Relaxed structures from a DFT study of SiH3(NMe2) adsorbed on aminated monoclinic HfO2(001), with 3.8 bridging NH2 and 3.8 bridging OH per nm²

They can include metastable forms and reference structures, such as a clean host or a free molecule. Learned potentials proposed many of the starting structures, and made any amorphous part.

A slab (C2H33Hf32N9O64Si), relaxed in r2SCAN+rVV10 with the first 40 atoms held:
141
Lattice="10.179 0 0 0 10.3684 0 0 0 33" pbc="T T F"
H 4.284 1.05 5.001
H 9.373 1.047 5
H 4.287 6.232 5
H 9.374 6.232 5.001
H 3.098 2.048 5.49
H 8.188 2.046 5.488
H 3.101 7.231 5.486
H 8.187 7.23 5.488
N 3.767 1.36 5.815
N 8.857 1.359 5.814
N 3.769 6.543 5.813
N 8.856 6.543 5.814
O 4.429 3.962 6.258
O 9.518 3.962 6.258
O 4.428 9.146 6.258
O 9.518 9.146 6.258
H 0.518 0.019 6.366
H 5.608 0.019 6.365
H 0.519 5.203 6.365
H 5.607 5.203 6.369
O 1.145 0.739 6.639
O 6.234 0.739 6.64
O 1.146 5.925 6.638
O 6.234 5.923 6.642
Hf 2.993 4.974 7.156
Hf 8.082 4.974 7.157
Hf 2.992 10.159 7.157
Hf 8.082 10.158 7.157
Hf 5.071 2.413 7.383
Hf 10.161 2.412 7.382
Hf 5.071 7.597 7.383
Hf 10.16 7.596 7.383
O 1.775 3.385 7.637
O 6.864 3.384 7.637
O 1.775 8.568 7.637
O 6.864 8.569 7.637
O 3.574 1.24 8.471
O 8.664 1.239 8.471
O 3.574 6.424 8.47
O 8.663 6.423 8.471
O 4.038 3.897 8.774
O 9.128 3.897 8.774
O 4.037 9.082 8.776
O 9.129 9.081 8.774
O 0.784 1.688 9.327
O 5.871 1.69 9.328
O 0.782 6.873 9.327
O 5.871 6.875 9.328
Hf 2.464 2.776 9.657
Hf 7.553 2.775 9.656
Hf 2.463 7.96 9.658
Hf 7.553 7.96 9.656
Hf 4.697 0.223 10.11
Hf 9.789 0.222 10.111
Hf 4.697 5.408 10.11
Hf 9.787 5.407 10.11
O 1.319 4.298 10.37
O 6.409 4.299 10.369
O 1.321 9.483 10.374
O 6.41 9.485 10.366
O 3.127 1.333 11.049
O 8.219 1.333 11.047
O 3.127 6.518 11.047
O 8.217 6.518 11.046
O 3.624 3.84 11.331
O 8.713 3.839 11.331
O 3.625 9.025 11.336
O 8.716 9.023 11.328
O 0.342 0.87 12.016
O 5.43 0.869 12.013
O 0.342 6.055 12.012
O 5.428 6.053 12.014
Hf 2.057 4.95 12.269
Hf 7.145 4.949 12.267
Hf 2.061 10.136 12.275
Hf 7.145 10.131 12.266
Hf 4.287 2.401 12.722
Hf 9.374 2.4 12.721
Hf 4.288 7.587 12.724
Hf 9.379 7.587 12.719
O 0.887 3.471 13.036
O 5.98 3.47 13.035
O 5.988 8.641 13.024
O 0.896 8.652 13.037
O 2.711 1.28 13.618
O 7.793 1.276 13.611
O 2.708 6.463 13.613
O 7.803 6.459 13.611
O 3.185 3.941 13.9
O 8.275 3.938 13.902
O 3.193 9.131 13.916
O 8.28 9.122 13.893
O 4.961 1.821 14.746
O 10.043 1.819 14.751
O 4.967 6.992 14.752
O 10.055 6.999 14.751
Hf 1.671 2.759 14.983
Hf 6.768 2.757 14.984
Hf 1.677 7.945 14.985
Hf 6.776 7.935 14.979
Hf 8.838 0.207 15.223
Hf 3.751 5.396 15.226
Hf 8.844 5.396 15.226
Hf 3.75 0.227 15.251
O 5.613 4.447 15.7
O 0.526 4.454 15.7
O 0.518 9.633 15.694
O 5.615 9.618 15.656
H 1.149 5.171 15.992
H 6.236 5.165 15.991
H 6.226 10.327 15.98
H 1.14 10.358 15.979
O 2.277 1.219 16.136
O 7.406 1.227 16.142
O 2.32 6.412 16.143
O 7.412 6.406 16.144
N 8.055 9.013 16.55
N 2.986 3.815 16.555
N 8.075 3.821 16.558
N 2.978 9.005 16.568
H 3.653 3.115 16.861
H 8.736 3.123 16.879
H 3.63 8.289 16.865
H 8.703 8.324 16.911
H 7.511 9.375 17.331
H 4.73 1.066 17.435
H 2.467 4.104 17.376
H 7.554 4.127 17.371
H 2.453 9.288 17.387
Si 5.454 1.189 18.733
H 6.319 2.389 18.721
H 4.806 8.873 18.673
H 6.366 8.067 18.85
N 6.414 10.165 19.033
C 5.745 8.888 19.228
H 8.345 9.453 19.445
H 8.17 0.843 19.495
H 4.37 1.374 19.744
C 7.677 10.27 19.744
H 5.525 8.69 20.286
H 7.554 10.216 20.835

A slab (C2H33Hf32N9O64Si), relaxed in r2SCAN+rVV10 with the first 40 atoms held:
141
Lattice="10.179 0 0 0 10.3684 0 0 0 33" pbc="T T F"
H 4.284 1.05 5.001
H 9.373 1.047 5
H 4.287 6.232 5
H 9.374 6.232 5.001
H 3.098 2.048 5.49
H 8.188 2.046 5.488
H 3.101 7.231 5.486
H 8.187 7.23 5.488
N 3.767 1.36 5.815
N 8.857 1.359 5.814
N 3.769 6.543 5.813
N 8.856 6.543 5.814
O 4.429 3.962 6.258
O 9.518 3.962 6.258
O 4.428 9.146 6.258
O 9.518 9.146 6.258
H 0.518 0.019 6.366
H 5.608 0.019 6.365
H 0.519 5.203 6.365
H 5.607 5.203 6.369
O 1.145 0.739 6.639
O 6.234 0.739 6.64
O 1.146 5.925 6.638
O 6.234 5.923 6.642
Hf 2.993 4.974 7.156
Hf 8.082 4.974 7.157
Hf 2.992 10.159 7.157
Hf 8.082 10.158 7.157
Hf 5.071 2.413 7.383
Hf 10.161 2.412 7.382
Hf 5.071 7.597 7.383
Hf 10.16 7.596 7.383
O 1.775 3.385 7.637
O 6.864 3.384 7.637
O 1.775 8.568 7.637
O 6.864 8.569 7.637
O 3.574 1.24 8.471
O 8.664 1.239 8.471
O 3.574 6.424 8.47
O 8.663 6.423 8.471
O 4.04 3.898 8.773
O 9.127 3.897 8.777
O 4.038 9.082 8.774
O 9.128 9.081 8.773
O 0.783 1.689 9.327
O 5.87 1.692 9.328
O 0.781 6.873 9.328
O 5.872 6.875 9.33
Hf 2.465 2.776 9.655
Hf 7.551 2.778 9.659
Hf 2.463 7.959 9.655
Hf 7.555 7.959 9.657
Hf 4.696 0.223 10.108
Hf 9.786 0.224 10.109
Hf 4.704 5.405 10.112
Hf 9.786 5.407 10.112
O 1.319 4.3 10.366
O 6.415 4.303 10.374
O 1.317 9.481 10.37
O 6.41 9.485 10.363
O 3.126 1.332 11.046
O 8.217 1.334 11.043
O 3.131 6.517 11.045
O 8.214 6.516 11.056
O 3.626 3.838 11.326
O 8.715 3.843 11.338
O 3.62 9.024 11.328
O 8.715 9.017 11.326
O 0.335 0.869 12.016
O 5.429 0.867 12.01
O 5.43 6.049 12.023
O 0.34 6.053 12.015
Hf 2.056 4.948 12.264
Hf 7.155 4.954 12.286
Hf 2.05 10.13 12.268
Hf 7.148 10.134 12.259
Hf 4.288 2.399 12.715
Hf 9.379 2.412 12.723
Hf 4.28 7.584 12.714
Hf 9.372 7.58 12.729
O 0.902 3.459 13.027
O 5.993 3.457 13.024
O 0.887 8.648 13.04
O 5.975 8.653 13.024
O 2.709 1.274 13.607
O 7.801 1.283 13.602
O 2.7 6.46 13.607
O 7.802 6.466 13.637
O 3.192 3.936 13.89
O 8.291 3.963 13.924
O 3.182 9.12 13.899
O 8.272 9.127 13.882
O 4.959 1.811 14.746
O 4.946 7.008 14.741
O 10.055 1.816 14.751
O 10.045 7.005 14.777
Hf 6.771 2.75 14.968
Hf 1.684 2.75 14.977
Hf 1.678 7.934 14.987
Hf 6.751 7.944 14.969
Hf 3.75 0.208 15.221
Hf 8.844 0.21 15.207
Hf 3.759 5.39 15.212
Hf 8.833 5.415 15.308
O 0.53 4.431 15.684
O 5.616 4.446 15.669
O 0.526 9.634 15.692
O 5.606 9.633 15.694
H 1.147 5.15 15.982
H 6.232 5.173 15.968
H 1.149 10.356 15.979
H 6.237 10.351 15.977
O 2.313 1.215 16.136
O 7.4 1.202 16.123
O 2.325 6.393 16.136
O 7.327 6.403 16.15
N 3.014 3.802 16.538
N 8.05 3.773 16.544
N 8.077 8.994 16.511
N 2.979 8.997 16.558
H 3.695 3.107 16.824
H 8.728 3.073 16.823
H 8.738 8.278 16.785
H 3.65 8.312 16.886
H 7.58 9.273 17.348
H 7.517 4.01 17.372
H 2.526 4.086 17.378
H 2.466 9.319 17.37
H 1.226 7.027 18.057
H 10.053 8.159 18.227
H 0.873 4.643 18.274
N 9.541 6.101 18.358
C 0.293 7.22 18.592
H 9.477 4.026 18.766
H 7.051 5.248 18.834
H 7.411 7.666 18.782
C 10.162 4.869 18.862
Si 7.985 6.355 19.133
H 0.524 7.342 19.662
H 0.28 4.962 19.917
H 8.212 6.344 20.611

A slab (C2H33Hf32N9O64Si), relaxed in r2SCAN+rVV10 with the first 40 atoms held:
141
Lattice="10.179 0 0 0 10.3684 0 0 0 33" pbc="T T F"
H 4.284 1.05 5.001
H 9.373 1.047 5
H 4.287 6.232 5
H 9.374 6.232 5.001
H 3.098 2.048 5.49
H 8.188 2.046 5.488
H 3.101 7.231 5.486
H 8.187 7.23 5.488
N 3.767 1.36 5.815
N 8.857 1.359 5.814
N 3.769 6.543 5.813
N 8.856 6.543 5.814
O 4.429 3.962 6.258
O 9.518 3.962 6.258
O 4.428 9.146 6.258
O 9.518 9.146 6.258
H 0.518 0.019 6.366
H 5.608 0.019 6.365
H 0.519 5.203 6.365
H 5.607 5.203 6.369
O 1.145 0.739 6.639
O 6.234 0.739 6.64
O 1.146 5.925 6.638
O 6.234 5.923 6.642
Hf 2.993 4.974 7.156
Hf 8.082 4.974 7.157
Hf 2.992 10.159 7.157
Hf 8.082 10.158 7.157
Hf 5.071 2.413 7.383
Hf 10.161 2.412 7.382
Hf 5.071 7.597 7.383
Hf 10.16 7.596 7.383
O 1.775 3.385 7.637
O 6.864 3.384 7.637
O 1.775 8.568 7.637
O 6.864 8.569 7.637
O 3.574 1.24 8.471
O 8.664 1.239 8.471
O 3.574 6.424 8.47
O 8.663 6.423 8.471
O 4.038 3.9 8.774
O 9.132 3.898 8.772
O 4.038 9.081 8.77
O 9.128 9.08 8.772
O 0.782 1.69 9.325
O 5.87 1.695 9.332
O 0.785 6.871 9.328
O 5.865 6.881 9.336
Hf 2.461 2.78 9.656
Hf 7.554 2.779 9.655
Hf 2.468 7.957 9.657
Hf 7.554 7.957 9.654
Hf 4.699 0.22 10.105
Hf 9.783 0.223 10.105
Hf 4.696 5.407 10.116
Hf 9.796 5.403 10.114
O 1.325 4.303 10.38
O 6.413 4.314 10.355
O 1.316 9.477 10.361
O 6.414 9.486 10.36
O 3.128 1.333 11.034
O 8.214 1.332 11.043
O 8.221 6.516 11.049
O 3.118 6.516 11.079
O 3.625 3.844 11.325
O 8.715 3.839 11.322
O 3.625 9.012 11.319
O 8.712 9.021 11.328
O 0.343 0.869 11.999
O 5.417 0.851 12.016
O 5.419 6.039 12.028
O 0.345 6.056 12.025
Hf 2.062 10.137 12.242
Hf 7.148 4.947 12.264
Hf 2.069 4.955 12.295
Hf 7.136 10.125 12.264
Hf 4.296 2.418 12.708
Hf 9.376 2.395 12.709
Hf 4.278 7.576 12.742
Hf 9.363 7.58 12.717
O 6.017 3.43 12.987
O 0.9 3.46 13.014
O 5.972 8.638 13.027
O 0.875 8.666 13.043
O 2.717 1.283 13.579
O 7.799 1.265 13.6
O 7.793 6.457 13.612
O 2.679 6.463 13.71
O 8.289 3.937 13.889
O 3.22 3.951 13.898
O 3.174 9.131 13.861
O 8.266 9.113 13.899
O 4.969 1.829 14.74
O 10.044 1.803 14.725
O 4.944 7.021 14.764
O 10.048 6.997 14.753
Hf 1.682 2.738 14.942
Hf 6.79 2.737 14.961
Hf 6.764 7.939 14.998
Hf 1.643 7.986 14.955
Hf 3.757 0.222 15.176
Hf 8.839 0.202 15.22
Hf 8.833 5.391 15.225
Hf 3.788 5.395 15.317
O 5.649 4.445 15.584
O 0.508 4.412 15.667
O 0.526 9.644 15.685
O 5.614 9.641 15.682
H 1.161 0.006 15.957
H 6.239 5.152 15.957
H 6.235 10.357 15.985
O 2.29 1.177 16.087
O 7.408 1.214 16.131
H 1.095 5.097 16.057
O 7.4 6.402 16.135
O 2.205 6.414 16.284
N 2.969 3.713 16.476
N 8.06 3.814 16.549
N 2.992 9.009 16.466
N 8.074 8.999 16.558
H 3.704 3.046 16.685
H 3.76 8.438 16.806
H 8.727 3.13 16.886
H 8.737 8.309 16.892
H 4.145 5.876 17.245
H 2.501 9.321 17.297
H 2.537 3.921 17.373
H 7.529 4.119 17.357
H 7.561 9.319 17.371
Si 2.757 6.505 17.977
H 5.654 6.518 18.316
H 1.536 7.304 18.377
H 2.424 5.18 18.59
H 5.835 8.242 18.669
N 3.878 7.491 18.883
C 5.312 7.32 18.968
H 3.943 9.546 19.365
H 2.367 8.753 19.609
C 3.446 8.617 19.686
H 5.628 7.09 19.994
H 3.69 8.47 20.746
